Relaxed structures: Fm-3m MgO(100) on Fd-3m C(110)

6 cells of MgO(100) on 6 of C(110), with [001] along [1-1-2]; the film is strained by +4.2% and −1.8% in the plane and −0.3% along its normal. The learned potential PET-MAD placed the film on the substrate, for up to three pairs of terminations. DFT then relaxed up to 6 Å on each side of the interface, with the rest of the substrate held and the rest of the film rigid, and the same atoms of each slab alone.

The interface (132 C, 12 H, 54 Mg and 54 O atoms), relaxed in r2SCAN+rVV10:
252
Lattice="2.5165 3.5588 0 -10.0658 7.1176 0 0 0 46.08" pbc="T T F"
H -0.001 1.197 6.726
H -3.775 3.25 6.726
H -1.259 3.25 6.726
H 1.258 3.25 6.726
H -5.034 4.755 6.726
H -2.518 4.755 6.726
H -0.001 4.755 6.726
H -8.808 6.809 6.726
H -6.292 6.809 6.726
H -3.775 6.809 6.726
H -7.551 8.314 6.726
H -5.034 8.314 6.726
C -2.517 1.797 7.638
C 0 1.797 7.638
C -1.258 2.65 7.638
C 1.258 2.65 7.638
C -7.55 5.356 7.638
C -5.033 5.356 7.638
C -2.517 5.356 7.638
C -6.291 6.209 7.638
C -3.775 6.209 7.638
C -1.258 6.209 7.638
C -7.55 8.915 7.638
C -6.291 9.768 7.638
C 0 0.886 8.866
C -3.775 3.561 8.866
C -1.259 3.561 8.866
C 1.258 3.561 8.866
C -5.033 4.444 8.866
C -2.517 4.444 8.866
C 0 4.444 8.866
C -8.808 7.12 8.866
C -6.292 7.12 8.866
C -3.775 7.12 8.866
C -7.55 8.003 8.866
C -5.033 8.003 8.866
C 0 1.778 10.122
C -1.259 2.669 10.122
C 1.258 2.669 10.122
C -5.033 5.337 10.122
C -2.516 5.337 10.122
C 0 5.337 10.122
C -6.292 6.227 10.122
C -3.775 6.227 10.122
C -1.259 6.227 10.122
C -7.549 8.896 10.122
C -5.033 8.896 10.122
C -6.292 9.786 10.122
C 0 0.89 11.376
C -3.775 3.559 11.376
C -1.258 3.559 11.376
C 1.258 3.559 11.376
C -5.033 4.449 11.376
C -2.517 4.449 11.376
C 0 4.449 11.376
C -8.808 7.118 11.376
C -6.291 7.118 11.376
C -3.775 7.118 11.376
C -7.549 8.007 11.376
C -5.033 8.007 11.376
C -2.516 1.779 12.635
C 0 1.779 12.635
C -3.775 2.669 12.635
C -1.258 2.669 12.635
C 1.258 2.669 12.635
C -7.549 5.338 12.635
C -5.033 5.338 12.635
C -2.517 5.338 12.635
C -8.808 6.228 12.635
C -6.291 6.228 12.635
C -3.775 6.228 12.635
C -7.549 8.897 12.635
C 0 0.89 13.893
C -3.775 3.559 13.893
C -1.258 3.559 13.893
C 1.258 3.559 13.893
C -5.033 4.449 13.893
C -2.517 4.449 13.893
C 0 4.449 13.893
C -8.808 7.118 13.893
C -6.291 7.118 13.893
C -3.775 7.118 13.893
C -7.549 8.007 13.893
C -5.033 8.007 13.893
C -2.516 1.779 15.151
C 0 1.779 15.151
C -3.775 2.669 15.151
C -1.258 2.669 15.151
C 1.258 2.669 15.151
C -7.549 5.338 15.151
C -5.033 5.338 15.151
C -2.517 5.338 15.151
C -8.808 6.228 15.151
C -6.291 6.228 15.151
C -3.775 6.228 15.151
C -7.549 8.897 15.151
C 0 0.89 16.409
C -3.775 3.559 16.409
C -1.258 3.559 16.409
C 1.258 3.559 16.409
C -5.033 4.449 16.409
C -2.517 4.449 16.409
C 0 4.449 16.409
C -8.808 7.118 16.409
C -6.291 7.118 16.409
C -3.775 7.118 16.409
C -7.549 8.007 16.409
C -5.033 8.007 16.409
C -2.517 1.781 17.665
C -0.001 1.786 17.662
C -1.261 2.667 17.663
C 1.258 2.669 17.666
C -7.55 5.342 17.661
C -5.033 5.336 17.664
C -2.518 5.337 17.666
C -8.807 6.229 17.664
C -6.29 6.221 17.66
C -3.776 6.22 17.66
C -1.261 6.223 17.662
C -7.549 8.905 17.661
C -0.003 0.855 18.956
C -3.776 3.596 18.956
C -1.262 3.592 18.957
C 1.255 3.586 18.955
C -5.037 4.416 18.951
C -2.517 4.421 18.957
C -0.003 4.41 18.957
C -6.294 7.15 18.952
C -3.778 7.147 18.954
C -8.809 7.152 18.951
C -7.551 7.977 18.954
C -5.036 7.971 18.95
C -2.511 1.879 20.016
C 0 1.888 19.995
C -1.269 2.57 20.026
C -7.558 5.445 20.002
C -5.037 5.424 20.048
C -6.288 6.114 19.996
C -3.776 6.111 19.993
C -1.263 6.122 19.996
C -7.552 9.015 19.992
C -6.288 9.698 20.038
C 1.253 2.58 20.061
C -2.513 5.429 20.058
O -0.154 1.082 22.771
Mg -1.836 2.291 22.784
Mg 1.105 2.881 22.777
O -3.519 3.493 22.771
O -0.577 4.069 22.775
Mg -5.197 4.676 22.815
Mg -2.261 5.257 22.777
O -3.932 6.478 22.801
Mg -8.543 7.023 22.833
O -7.291 8.782 22.817
O -6.869 5.855 22.853
Mg -5.612 7.631 22.873
Mg -0.163 1.102 24.887
O -1.836 2.29 24.878
O 1.095 2.881 24.886
Mg -3.512 3.479 24.883
Mg -0.578 4.07 24.876
O -5.181 4.668 24.905
O -2.253 5.258 24.883
Mg -6.867 5.85 24.92
Mg -3.923 6.446 24.904
O -8.557 7.031 24.911
O -5.609 7.63 24.926
Mg -7.299 8.812 24.909
O -0.163 1.105 26.983
Mg -1.837 2.291 26.98
Mg 1.095 2.885 26.982
O -3.51 3.476 26.981
O -0.579 4.07 26.978
Mg -5.186 4.663 26.989
Mg -2.252 5.255 26.981
O -6.868 5.849 26.994
O -3.928 6.442 26.989
Mg -8.552 7.036 26.991
Mg -5.61 7.629 26.995
O -7.294 8.815 26.991
Mg -0.159 1.104 29.074
O -1.836 2.291 29.074
O 1.1 2.884 29.074
Mg -3.514 3.477 29.074
Mg -0.578 4.07 29.074
O -5.191 4.663 29.074
O -2.256 5.256 29.074
Mg -6.869 5.849 29.074
Mg -3.933 6.442 29.074
O -8.547 7.036 29.074
O -5.611 7.629 29.074
Mg -7.288 8.815 29.074
O -0.159 1.104 31.16
Mg -1.836 2.291 31.16
Mg 1.1 2.884 31.16
O -3.514 3.477 31.16
O -0.578 4.07 31.16
Mg -5.191 4.663 31.16
Mg -2.256 5.256 31.16
O -6.869 5.849 31.16
O -3.933 6.442 31.16
Mg -8.547 7.036 31.16
Mg -5.611 7.629 31.16
O -7.288 8.815 31.16
Mg -0.159 1.104 33.246
O -1.836 2.291 33.246
O 1.1 2.884 33.246
Mg -3.514 3.477 33.246
Mg -0.578 4.07 33.246
O -5.191 4.663 33.246
O -2.256 5.256 33.246
Mg -6.869 5.849 33.246
Mg -3.933 6.442 33.246
O -8.547 7.036 33.246
O -5.611 7.629 33.246
Mg -7.288 8.815 33.246
O -0.16 1.104 35.318
Mg -1.839 2.288 35.334
Mg 1.097 2.881 35.334
O -3.515 3.477 35.318
O -0.58 4.07 35.318
Mg -5.194 4.661 35.334
Mg -2.258 5.254 35.334
O -6.871 5.849 35.318
O -3.935 6.442 35.318
Mg -8.549 7.033 35.334
Mg -5.613 7.627 35.334
O -7.29 8.815 35.318
Mg -0.159 1.107 37.419
O -1.839 2.29 37.401
O 1.096 2.883 37.401
Mg -3.514 3.48 37.419
Mg -0.579 4.073 37.419
O -5.195 4.662 37.401
O -2.259 5.255 37.401
Mg -6.87 5.853 37.419
Mg -3.934 6.446 37.419
O -8.55 7.035 37.401
O -5.614 7.628 37.401
Mg -7.289 8.818 37.419
O -0.16 1.104 39.515
Mg -1.838 2.291 39.495
Mg 1.098 2.884 39.495
O -3.515 3.477 39.515
O -0.58 4.07 39.515
Mg -5.193 4.663 39.495
Mg -2.257 5.256 39.495
O -6.871 5.849 39.515
O -3.935 6.442 39.515
Mg -8.549 7.036 39.495
Mg -5.613 7.629 39.495
O -7.29 8.815 39.515

The slab of Fd-3m C(110) alone (132 C and 12 H atoms), relaxed in r2SCAN+rVV10:
144
Lattice="2.5165 3.5588 0 -10.0658 7.1176 0 0 0 26.88" pbc="T T F"
H -0.001 1.197 6.792
H -3.775 3.25 6.793
H -1.259 3.25 6.793
H 1.258 3.25 6.793
H -5.034 4.755 6.792
H -2.518 4.755 6.792
H -0.001 4.755 6.792
H -8.808 6.809 6.793
H -6.292 6.809 6.793
H -3.775 6.809 6.793
H -7.551 8.314 6.792
H -5.034 8.314 6.792
C -2.517 1.797 7.704
C 0 1.797 7.704
C -1.258 2.65 7.704
C 1.258 2.65 7.704
C -7.55 5.356 7.704
C -5.033 5.356 7.704
C -2.517 5.356 7.704
C -6.291 6.209 7.704
C -3.775 6.209 7.704
C -1.258 6.209 7.704
C -7.55 8.915 7.704
C -6.291 9.768 7.704
C 0 0.886 8.932
C -3.775 3.561 8.932
C -1.259 3.561 8.932
C 1.258 3.561 8.932
C -5.033 4.444 8.932
C -2.517 4.444 8.932
C 0 4.444 8.932
C -8.808 7.12 8.932
C -6.292 7.12 8.932
C -3.775 7.12 8.932
C -7.55 8.003 8.932
C -5.033 8.003 8.932
C 0 1.778 10.188
C -1.259 2.669 10.188
C 1.258 2.669 10.188
C -5.033 5.337 10.188
C -2.516 5.337 10.188
C 0 5.337 10.188
C -6.292 6.227 10.188
C -3.775 6.227 10.188
C -1.259 6.227 10.188
C -7.549 8.896 10.188
C -5.033 8.896 10.188
C -6.292 9.786 10.188
C 0 0.89 11.443
C -3.775 3.559 11.443
C -1.258 3.559 11.443
C 1.258 3.559 11.443
C -5.033 4.449 11.443
C -2.517 4.449 11.443
C 0 4.449 11.443
C -8.808 7.118 11.443
C -6.291 7.118 11.443
C -3.775 7.118 11.443
C -7.549 8.007 11.443
C -5.033 8.007 11.443
C -2.516 1.779 12.701
C 0 1.779 12.701
C -3.775 2.669 12.701
C -1.258 2.669 12.701
C 1.258 2.669 12.701
C -7.549 5.338 12.701
C -5.033 5.338 12.701
C -2.517 5.338 12.701
C -8.808 6.228 12.701
C -6.291 6.228 12.701
C -3.775 6.228 12.701
C -7.549 8.897 12.701
C 0 0.89 13.959
C -3.775 3.559 13.959
C -1.258 3.559 13.959
C 1.258 3.559 13.959
C -5.033 4.449 13.959
C -2.517 4.449 13.959
C 0 4.449 13.959
C -8.808 7.118 13.959
C -6.291 7.118 13.959
C -3.775 7.118 13.959
C -7.549 8.007 13.959
C -5.033 8.007 13.959
C -2.516 1.779 15.217
C 0 1.779 15.217
C -3.775 2.669 15.217
C -1.258 2.669 15.217
C 1.258 2.669 15.217
C -7.549 5.338 15.217
C -5.033 5.338 15.217
C -2.517 5.338 15.217
C -8.808 6.228 15.217
C -6.291 6.228 15.217
C -3.775 6.228 15.217
C -7.549 8.897 15.217
C 0 0.89 16.475
C -3.775 3.559 16.475
C -1.258 3.559 16.475
C 1.258 3.559 16.475
C -5.033 4.449 16.475
C -2.517 4.449 16.475
C 0 4.449 16.475
C -8.808 7.118 16.475
C -6.291 7.118 16.475
C -3.775 7.118 16.475
C -7.549 8.007 16.475
C -5.033 8.007 16.475
C -2.517 1.782 17.728
C 0.001 1.782 17.73
C -1.258 2.664 17.729
C 1.26 2.665 17.728
C -7.549 5.342 17.73
C -5.034 5.34 17.729
C -2.518 5.34 17.73
C -6.29 6.225 17.729
C -3.776 6.223 17.727
C -1.259 6.222 17.727
C -7.547 8.899 17.73
C -6.291 9.784 17.729
C -0.004 0.855 19.023
C -3.778 3.589 19.022
C -1.26 3.591 19.022
C 1.255 3.591 19.023
C -5.035 4.413 19.023
C -2.519 4.412 19.023
C -0.003 4.415 19.022
C -3.777 7.15 19.022
C -8.812 7.15 19.025
C -6.292 7.15 19.023
C -7.552 7.971 19.023
C -5.035 7.973 19.024
C -2.518 1.882 20.078
C -0.003 1.883 20.079
C -1.26 2.562 20.077
C 1.255 2.562 20.079
C -7.55 5.441 20.08
C -5.035 5.443 20.077
C -2.519 5.443 20.077
C -6.293 6.121 20.078
C -3.777 6.122 20.078
C -1.26 6.118 20.077
C -7.553 9.002 20.077
C -6.293 9.677 20.078

The strained slab of Fm-3m MgO(100) alone (54 Mg and 54 O atoms), relaxed in r2SCAN+rVV10:
108
Lattice="2.5165 3.5588 0 -10.0658 7.1176 0 0 0 30.24" pbc="T T F"
O -0.151 1.099 6.744
O -3.506 3.471 6.744
O -0.57 4.064 6.744
O -6.861 5.844 6.744
O -3.926 6.437 6.744
O -7.281 8.809 6.744
Mg -1.829 2.285 6.786
Mg 1.107 2.878 6.786
Mg -5.184 4.657 6.786
Mg -2.248 5.25 6.786
Mg -8.539 7.03 6.786
Mg -5.603 7.623 6.786
Mg -0.151 1.099 8.853
O -1.829 2.285 8.86
O 1.107 2.878 8.86
Mg -3.506 3.471 8.853
Mg -0.57 4.064 8.853
O -5.184 4.657 8.86
O -2.248 5.251 8.86
Mg -6.861 5.844 8.853
Mg -3.926 6.437 8.853
O -8.539 7.03 8.86
O -5.603 7.623 8.86
Mg -7.281 8.809 8.853
O -0.151 1.099 10.945
Mg -1.828 2.285 10.946
Mg 1.107 2.878 10.946
O -3.506 3.471 10.945
O -0.57 4.064 10.945
Mg -5.184 4.657 10.946
Mg -2.248 5.25 10.946
O -6.861 5.844 10.945
O -3.925 6.437 10.945
Mg -8.539 7.03 10.946
Mg -5.603 7.623 10.946
O -7.281 8.809 10.945
Mg -0.151 1.099 13.034
O -1.828 2.285 13.034
O 1.108 2.878 13.034
Mg -3.506 3.471 13.034
Mg -0.57 4.064 13.034
O -5.184 4.657 13.034
O -2.248 5.251 13.034
Mg -6.861 5.844 13.034
Mg -3.925 6.437 13.034
O -8.539 7.03 13.034
O -5.603 7.623 13.034
Mg -7.281 8.809 13.034
O -0.151 1.099 15.12
Mg -1.828 2.285 15.12
Mg 1.108 2.878 15.12
O -3.506 3.471 15.12
O -0.57 4.064 15.12
Mg -5.184 4.657 15.12
Mg -2.248 5.251 15.12
O -6.861 5.844 15.12
O -3.925 6.437 15.12
Mg -8.539 7.03 15.12
Mg -5.603 7.623 15.12
O -7.281 8.809 15.12
Mg -0.151 1.099 17.206
O -1.828 2.285 17.206
O 1.108 2.878 17.206
Mg -3.506 3.471 17.206
Mg -0.57 4.064 17.206
O -5.184 4.657 17.206
O -2.248 5.251 17.206
Mg -6.861 5.844 17.206
Mg -3.925 6.437 17.206
O -8.539 7.03 17.206
O -5.603 7.623 17.206
Mg -7.281 8.809 17.206
O -0.152 1.099 19.278
Mg -1.831 2.283 19.294
Mg 1.105 2.876 19.294
O -3.507 3.471 19.278
O -0.572 4.064 19.278
Mg -5.186 4.655 19.294
Mg -2.25 5.248 19.294
O -6.863 5.844 19.278
O -3.927 6.437 19.278
Mg -8.541 7.028 19.294
Mg -5.605 7.621 19.294
O -7.282 8.809 19.278
Mg -0.151 1.102 21.379
O -1.832 2.284 21.36
O 1.104 2.877 21.36
Mg -3.507 3.474 21.379
Mg -0.571 4.068 21.379
O -5.187 4.657 21.36
O -2.251 5.25 21.36
Mg -6.862 5.847 21.379
Mg -3.926 6.44 21.379
O -8.542 7.029 21.36
O -5.606 7.622 21.36
Mg -7.281 8.813 21.379
O -0.152 1.099 23.475
Mg -1.83 2.285 23.456
Mg 1.106 2.878 23.456
O -3.508 3.471 23.475
O -0.572 4.064 23.475
Mg -5.185 4.658 23.456
Mg -2.249 5.251 23.456
O -6.863 5.844 23.475
O -3.927 6.437 23.475
Mg -8.541 7.03 23.456
Mg -5.605 7.623 23.456
O -7.282 8.809 23.475
